Relaxed surfaces of Cs2CdSn (P42/m)

Miller indices refer to the conventional cell with roughly a = 7.7 Å, c = 12.4 Å. A slab's termination, or an adsorbate's site, needn't be the most stable one. Unless it was free, the lattice is the bulk crystal's, which may come from another functional.

A (001) slab (4 Cd, 8 Cs and 4 Sn atoms), relaxed in r2SCAN+rVV10:
16
Lattice="7.8249 0 0 0 7.8249 0 0 0 26.5352" pbc="T T F"
Cs 5.786 2.485 8.23
Cs 2.039 5.339 8.23
Cd 0 0 10.165
Sn 1.967 1.936 10.193
Sn 5.858 5.889 10.193
Cd 3.912 0 10.345
Cs 6.179 2.483 12.327
Cs 1.646 5.342 12.327
Cs 2.483 1.646 14.208
Cs 5.342 6.179 14.208
Cd 0 3.912 16.19
Sn 5.889 1.967 16.342
Sn 1.936 5.858 16.342
Cd 0 0 16.371
Cs 2.485 2.039 18.305
Cs 5.339 5.786 18.305

A (100) slab (16 Cd, 32 Cs and 16 Sn atoms), relaxed in r2SCAN+rVV10:
64
Lattice="12.1219 0 0 0 15.6497 0 0 0 32.0297" pbc="T T F"
Cd 0 0.235 8.626
Cs 3.826 1.617 9.428
Cs 8.296 1.617 9.428
Cs 3.84 9.489 9.37
Cs 8.282 9.489 9.37
Sn 6.061 13.647 10.044
Sn 6.061 5.963 10.087
Cs 2.128 5.608 10.343
Cs 9.994 5.608 10.343
Sn 0 9.529 10.387
Cs 2.087 13.101 10.373
Cs 10.035 13.101 10.373
Sn 0 2.26 10.521
Cd 6.061 3.955 11.974
Cd 6.061 7.948 12.024
Cd 6.061 11.718 12.004
Cd 6.061 15.647 11.956
Cd 0 0.038 12.203
Cd 0 7.729 12.432
Sn 6.061 1.983 13.895
Cs 2.091 2.55 13.898
Cs 10.031 2.55 13.898
Cs 2.075 10.313 13.9
Cs 10.047 10.313 13.9
Sn 6.061 9.851 14.026
Sn 0 13.629 14.013
Sn 0 5.779 14.366
Cs 4.031 13.958 14.521
Cs 8.091 13.958 14.521
Cs 4.041 6.171 14.573
Cs 8.081 6.171 14.573
Cd 0 15.621 15.889
Cd 0 7.853 16.141
Cs 4.041 1.654 17.456
Cs 8.081 1.654 17.456
Cs 4.031 9.517 17.508
Cs 8.091 9.517 17.508
Sn 0 2.046 17.663
Sn 0 9.846 18.017
Sn 6.061 13.624 18.004
Cs 2.091 5.275 18.131
Cs 10.031 5.275 18.131
Sn 6.061 5.842 18.135
Cs 2.075 13.161 18.13
Cs 10.047 13.161 18.13
Cd 0 0.096 19.598
Cd 0 7.787 19.826
Cd 6.061 11.757 20.026
Cd 6.061 15.526 20.006
Cd 6.061 3.87 20.056
Cd 6.061 7.828 20.074
Sn 0 5.565 21.509
Sn 0 13.945 21.642
Cs 2.128 2.217 21.687
Cs 9.994 2.217 21.687
Cs 2.087 10.373 21.657
Cs 10.035 10.373 21.657
Sn 6.061 1.861 21.943
Sn 6.061 9.827 21.985
Cs 3.826 6.208 22.602
Cs 8.296 6.208 22.602
Cs 3.84 13.986 22.659
Cs 8.282 13.986 22.659
Cd 0 7.59 23.403

A (103) slab (24 Cd, 48 Cs and 24 Sn atoms), relaxed in r2SCAN+rVV10 with the first 34 atoms held:
96
Lattice="15.6497 0 0 0 26.4197 0 0 0 27.1507" pbc="T T F"
Cd 0 19.467 11.78
Cd 7.825 19.467 11.78
Sn 1.975 4.5 12.688
Sn 9.8 4.5 12.688
Sn 1.935 17.712 12.686
Sn 9.76 17.712 12.686
Cs 2.485 13.09 12.769
Cs 10.31 13.09 12.769
Cs 2.485 21.921 12.817
Cs 10.31 21.921 12.817
Cs 1.705 8.465 12.944
Cs 9.53 8.465 12.944
Cs 1.705 26.053 12.897
Cs 9.53 26.053 12.897
Cd 0 2.781 13.575
Cd 3.912 2.781 13.575
Cd 7.825 2.781 13.575
Cd 11.737 2.781 13.575
Cd 0 15.991 13.575
Cd 7.825 15.991 13.575
Cs 6.12 23.517 14.207
Cs 13.945 23.517 14.207
Cs 6.12 5.928 14.254
Cs 13.945 5.928 14.254
Cs 5.34 10.06 14.334
Cs 13.165 10.06 14.334
Cs 5.34 18.891 14.381
Cs 13.165 18.891 14.381
Sn 5.85 1.062 14.463
Sn 13.675 1.062 14.463
Sn 5.89 14.269 14.464
Sn 13.715 14.269 14.464
Cd 0 12.514 15.37
Cd 7.825 12.514 15.37
Cs 13.212 23.592 7.468
Cs 3.361 21.983 8.193
Cd 14.974 0.579 8.349
Cs 10.436 1.622 8.747
Cs 10.132 6.916 9.141
Cs 1.978 7.01 9.129
Sn 1.493 25.245 9.105
Cs 10.616 20.251 9.207
Cs 2.282 2.422 9.31
Sn 1.856 11.879 9.28
Sn 9.768 11.543 9.374
Cs 9.837 15.545 9.382
Cs 0.672 16.199 9.435
Sn 9.851 24.398 9.437
Cd 7.716 9.756 9.899
Cd 15.599 9.993 9.957
Cd 3.841 10.108 10.014
Cd 7.818 22.725 10.034
Cd 11.883 9.96 10.125
Cd 0.139 23.108 10.149
Cs 5.588 25.615 10.339
Cs 13.786 4.196 10.578
Cs 6.145 4.439 10.64
Cs 6.151 12.923 10.611
Cs 13.867 13.025 10.702
Sn 13.781 8.101 10.828
Sn 5.653 8.185 10.825
Cs 5.128 17.181 10.807
Sn 13.852 21.343 10.92
Sn 5.799 21.146 10.991
Cs 13.172 25.626 11.045
Cs 10.303 6.355 16.106
Sn 9.623 10.639 16.231
Sn 2.026 10.836 16.159
Cs 2.697 14.8 16.344
Sn 2.172 23.797 16.326
Sn 9.693 23.88 16.323
Cs 9.608 18.956 16.449
Cs 1.68 1.123 16.511
Cs 1.674 19.058 16.54
Cs 9.688 1.366 16.573
Cs 2.236 6.367 16.812
Cd 7.686 8.873 17.002
Cd 11.591 22.021 17.026
Cd 0.006 9.257 17.117
Cd 3.984 21.873 17.137
Cd 7.876 21.989 17.194
Cd 0.108 22.225 17.252
Sn 13.623 7.584 17.714
Cs 7.153 15.783 17.716
Cs 5.543 3.14 17.84
Cs 13.637 16.436 17.769
Sn 13.707 20.439 17.777
Cs 12.859 11.731 17.944
Sn 5.969 20.103 17.871
Sn 6.332 6.736 18.045
Cs 5.846 24.972 18.022
Cs 13.343 25.066 18.01
Cs 13.039 3.94 18.404
Cd 8.5 4.983 18.802
Cs 4.464 9.998 18.957
Cs 10.263 8.39 19.683
